Relaxed structures from a DFT study of SiI2N(C(CH3)(NCH3))(CH3) adsorbed on Ru/Si-terminated CsCl-type RuSi(110)

They can include metastable forms and reference structures, such as a clean host or a free molecule. Learned potentials proposed many of the starting structures, and made any amorphous part.

A slab (C4H9I2N2Ru32Si33), relaxed in rev-vdW-DF2 with the first 32 atoms held:
82
Lattice="10.1525 0 0 -3.3842 9.5719 0 0 0 25" pbc="T T F"
Ru 0.846 1.196 6
Si 3.384 1.196 6
Ru 5.922 1.196 6
Si 8.46 1.196 6
Si 0 3.59 6
Ru 2.538 3.59 6
Si 5.076 3.59 6
Ru 7.614 3.59 6
Ru -0.846 5.982 6
Si 1.692 5.982 6
Ru 4.23 5.982 6
Si 6.768 5.982 6
Si -1.692 8.375 6
Ru 0.846 8.375 6
Si 3.384 8.375 6
Ru 5.922 8.375 6
Si 0 0 8.072
Ru 2.538 0 8.072
Si 5.076 0 8.072
Ru 7.614 0 8.072
Ru -0.846 2.393 8.072
Si 1.692 2.393 8.072
Ru 4.23 2.393 8.072
Si 6.768 2.393 8.072
Si -1.692 4.786 8.072
Ru 0.846 4.786 8.072
Si 3.384 4.786 8.072
Ru 5.922 4.786 8.072
Ru -2.538 7.179 8.072
Si 0 7.179 8.072
Ru 2.538 7.179 8.072
Si 5.076 7.179 8.072
Ru 0.866 1.224 10.049
Ru 5.935 1.18 10.132
Ru 2.592 3.56 10.133
Ru 7.62 3.583 10.084
Ru -0.856 5.988 10.086
Ru 4.226 5.969 10.105
Ru 0.834 8.371 10.093
Ru 5.863 8.379 10.069
Si 3.379 1.189 10.206
Si 8.524 1.195 10.199
Si 0.011 3.596 10.179
Si 5.081 3.603 10.206
Si 1.697 5.976 10.181
Si 6.77 5.999 10.176
Si 3.371 8.346 10.175
Si -1.738 8.399 10.196
Ru -0.809 2.402 12.134
Si 6.795 2.446 12.111
Ru 0.849 4.796 12.116
Ru 5.966 4.815 12.132
Ru 2.534 7.17 12.134
Ru 7.58 7.226 12.136
Ru -0.893 9.556 12.132
Ru 7.637 0.033 12.242
Si 1.679 2.369 12.249
Ru 4.261 2.38 12.232
Si 1.64 9.517 12.16
Si -1.662 4.837 12.301
Si 3.381 4.776 12.27
Si -0.019 7.152 12.284
Si 5.105 7.237 12.268
Si 6.669 9.488 12.919
Si 7.354 0.578 14.449
N 0.087 0.08 14.815
I 4.933 1.976 14.92
H -2.315 7.817 14.954
N 8.621 1.695 15.213
H 7.432 3.427 15.191
H -1.234 9.2 15.233
C -2.251 8.811 15.419
C -0.316 1.173 15.478
H -1.036 3.711 15.648
C 8.275 3.015 15.755
H 0.919 2.818 15.987
I 3.684 8.461 16.319
C 0.58 1.874 16.453
H -2.423 8.705 16.5
H 1.472 1.288 16.685
H 7.982 2.944 16.817
H 0.055 2.131 17.383

A slab (C4H9I2N2Ru32Si33), relaxed in rev-vdW-DF2 with the first 32 atoms held:
82
Lattice="10.1525 0 0 -3.3842 9.5719 0 0 0 25" pbc="T T F"
Ru 0.846 1.196 6
Si 3.384 1.196 6
Ru 5.922 1.196 6
Si 8.46 1.196 6
Si 0 3.59 6
Ru 2.538 3.59 6
Si 5.076 3.59 6
Ru 7.614 3.59 6
Ru -0.846 5.982 6
Si 1.692 5.982 6
Ru 4.23 5.982 6
Si 6.768 5.982 6
Si -1.692 8.375 6
Ru 0.846 8.375 6
Si 3.384 8.375 6
Ru 5.922 8.375 6
Si 0 0 8.072
Ru 2.538 0 8.072
Si 5.076 0 8.072
Ru 7.614 0 8.072
Ru -0.846 2.393 8.072
Si 1.692 2.393 8.072
Ru 4.23 2.393 8.072
Si 6.768 2.393 8.072
Si -1.692 4.786 8.072
Ru 0.846 4.786 8.072
Si 3.384 4.786 8.072
Ru 5.922 4.786 8.072
Ru -2.538 7.179 8.072
Si 0 7.179 8.072
Ru 2.538 7.179 8.072
Si 5.076 7.179 8.072
Ru 5.942 1.224 10.05
Ru 0.858 1.179 10.132
Ru 2.544 3.583 10.084
Ru 7.668 3.56 10.133
Ru -0.851 5.969 10.104
Ru 4.221 5.988 10.086
Ru 0.786 8.379 10.069
Ru 5.91 8.371 10.093
Si 3.448 1.195 10.2
Si 8.456 1.189 10.206
Si 0.005 3.604 10.206
Si 5.087 3.596 10.179
Si 1.694 5.999 10.176
Si 6.774 5.976 10.181
Si -1.705 8.346 10.175
Si 3.338 8.399 10.196
Si 1.719 2.446 12.11
Ru 4.267 2.402 12.135
Ru 0.89 4.816 12.132
Ru 5.925 4.796 12.116
Ru 2.504 7.227 12.136
Ru 7.611 7.171 12.134
Ru 4.184 9.556 12.132
Ru 2.561 0.034 12.242
Ru -0.815 2.381 12.232
Si 6.755 2.369 12.25
Si 6.716 9.518 12.161
Si 3.415 4.838 12.301
Si 8.457 4.777 12.27
Si 0.029 7.238 12.268
Si 5.058 7.152 12.284
Si 1.594 9.489 12.919
Si 2.282 0.583 14.448
N 5.166 0.084 14.815
I -0.138 1.982 14.92
H 2.761 7.819 14.952
N 3.551 1.702 15.209
H 2.367 3.437 15.183
H 3.844 9.2 15.236
C 2.826 8.813 15.42
C 4.765 1.178 15.477
H 4.05 3.716 15.649
C 3.205 3.022 15.752
H 6.011 2.816 15.979
I -1.384 8.474 16.326
C 5.663 1.878 16.45
H 2.65 8.704 16.5
H 6.548 1.286 16.69
H 2.908 2.95 16.812
H 5.137 2.147 17.377

A slab (C4H9I2N2Ru32Si33), relaxed in rev-vdW-DF2 with the first 32 atoms held:
82
Lattice="10.1525 0 0 -3.3842 9.5719 0 0 0 25" pbc="T T F"
Ru 0.846 1.196 6
Si 3.384 1.196 6
Ru 5.922 1.196 6
Si 8.46 1.196 6
Si 0 3.59 6
Ru 2.538 3.59 6
Si 5.076 3.59 6
Ru 7.614 3.59 6
Ru -0.846 5.982 6
Si 1.692 5.982 6
Ru 4.23 5.982 6
Si 6.768 5.982 6
Si -1.692 8.375 6
Ru 0.846 8.375 6
Si 3.384 8.375 6
Ru 5.922 8.375 6
Si 0 0 8.072
Ru 2.538 0 8.072
Si 5.076 0 8.072
Ru 7.614 0 8.072
Ru -0.846 2.393 8.072
Si 1.692 2.393 8.072
Ru 4.23 2.393 8.072
Si 6.768 2.393 8.072
Si -1.692 4.786 8.072
Ru 0.846 4.786 8.072
Si 3.384 4.786 8.072
Ru 5.922 4.786 8.072
Ru -2.538 7.179 8.072
Si 0 7.179 8.072
Ru 2.538 7.179 8.072
Si 5.076 7.179 8.072
Ru 0.878 1.171 10.119
Ru 5.913 1.202 10.098
Ru 2.555 3.576 10.102
Ru 7.587 3.614 10.116
Ru -0.855 5.99 10.093
Ru 4.257 5.966 10.111
Ru 0.809 8.401 10.121
Ru 5.928 8.372 10.095
Si 3.369 1.171 10.199
Si 8.458 1.195 10.183
Si -0.002 3.597 10.182
Si 5.096 3.613 10.175
Si 1.69 5.981 10.178
Si 6.774 5.992 10.195
Si -1.693 8.378 10.21
Si 3.389 8.378 10.183
Ru -0.841 2.393 12.119
Ru 0.825 4.803 12.127
Ru 2.542 7.173 12.113
Ru 7.609 7.179 12.139
Ru 4.243 9.566 12.13
Si 10.134 0.011 12.242
Si 1.684 2.44 12.21
Ru 4.247 2.386 12.162
Si 6.793 2.357 12.236
Si 3.335 4.777 12.228
Ru 5.915 4.783 12.228
Si 0.02 7.18 12.225
Si 5.061 7.186 12.25
Si 1.731 9.562 12.239
Ru 2.542 0.016 12.282
Si 8.464 4.769 12.265
Si 4.198 2.238 14.461
N 2.311 0.073 14.574
H -2.213 7.826 14.57
H -0.474 7.674 14.926
I 5.556 4.544 15.045
C -1.357 8.308 15.097
N 2.57 2.278 15.25
C 1.898 1.095 15.314
H 0.993 3.696 15.38
H 2.629 4.354 15.55
C 1.989 3.502 15.81
H -0.018 1.804 15.899
I 5.486 0.673 15.976
H 0.185 0.065 16.141
C 0.698 1.027 16.217
H -1.562 8.309 16.178
H 1.917 3.445 16.908
H 0.956 1.227 17.269

A slab (C4H9I2N2Ru32Si33), relaxed in rev-vdW-DF2 with the first 32 atoms held:
82
Lattice="10.1525 0 0 -3.3842 9.5719 0 0 0 25" pbc="T T F"
Ru 0.846 1.196 6
Si 3.384 1.196 6
Ru 5.922 1.196 6
Si 8.46 1.196 6
Si 0 3.59 6
Ru 2.538 3.59 6
Si 5.076 3.59 6
Ru 7.614 3.59 6
Ru -0.846 5.982 6
Si 1.692 5.982 6
Ru 4.23 5.982 6
Si 6.768 5.982 6
Si -1.692 8.375 6
Ru 0.846 8.375 6
Si 3.384 8.375 6
Ru 5.922 8.375 6
Si 0 0 8.072
Ru 2.538 0 8.072
Si 5.076 0 8.072
Ru 7.614 0 8.072
Ru -0.846 2.393 8.072
Si 1.692 2.393 8.072
Ru 4.23 2.393 8.072
Si 6.768 2.393 8.072
Si -1.692 4.786 8.072
Ru 0.846 4.786 8.072
Si 3.384 4.786 8.072
Ru 5.922 4.786 8.072
Ru -2.538 7.179 8.072
Si 0 7.179 8.072
Ru 2.538 7.179 8.072
Si 5.076 7.179 8.072
Ru 0.822 1.197 10.116
Si 3.4 1.197 10.148
Ru 5.947 1.175 10.093
Ru 2.533 3.589 10.084
Ru 7.611 3.605 10.13
Ru -0.891 6.011 10.137
Ru 4.254 5.95 10.11
Ru 0.851 8.358 10.074
Ru 5.919 8.364 10.11
Si 8.459 1.194 10.21
Si -0.008 3.592 10.215
Si 5.074 3.586 10.185
Si 1.682 5.979 10.17
Si 6.768 5.984 10.209
Si -1.671 8.4 10.174
Si 3.357 8.355 10.168
Ru 2.607 0.033 12.098
Ru 4.237 2.374 12.102
Ru 0.872 4.8 12.128
Ru 2.521 7.153 12.121
Si 5.025 7.218 12.14
Ru 7.635 0.007 12.201
Si 1.725 2.436 12.19
Si 6.734 2.41 12.167
Ru 9.231 2.355 12.198
Ru 5.932 4.805 12.219
Si -1.641 4.781 12.266
Si 3.385 4.774 12.258
Si -0.018 7.191 12.296
Ru 7.58 7.241 12.253
Si 1.741 9.562 12.325
Si 0.172 0.042 12.396
N 9.723 0.91 13.902
C 8.5 0.153 14.271
Si 6.859 7.465 14.488
H 1.367 1.665 14.732
H 7.55 2.035 14.715
C 0.331 1.47 15.043
I 5.981 4.948 14.982
N 5.484 8.495 14.977
C 7.574 1.02 15.134
H 6.545 0.643 15.168
H 3.582 7.574 15.271
H -0.122 2.417 15.373
H 0.347 0.75 15.875
C 4.455 7.939 15.857
H 7.96 1.091 16.168
H 4.86 7.093 16.421
I -1.639 7.642 16.387
H 4.104 8.68 16.586
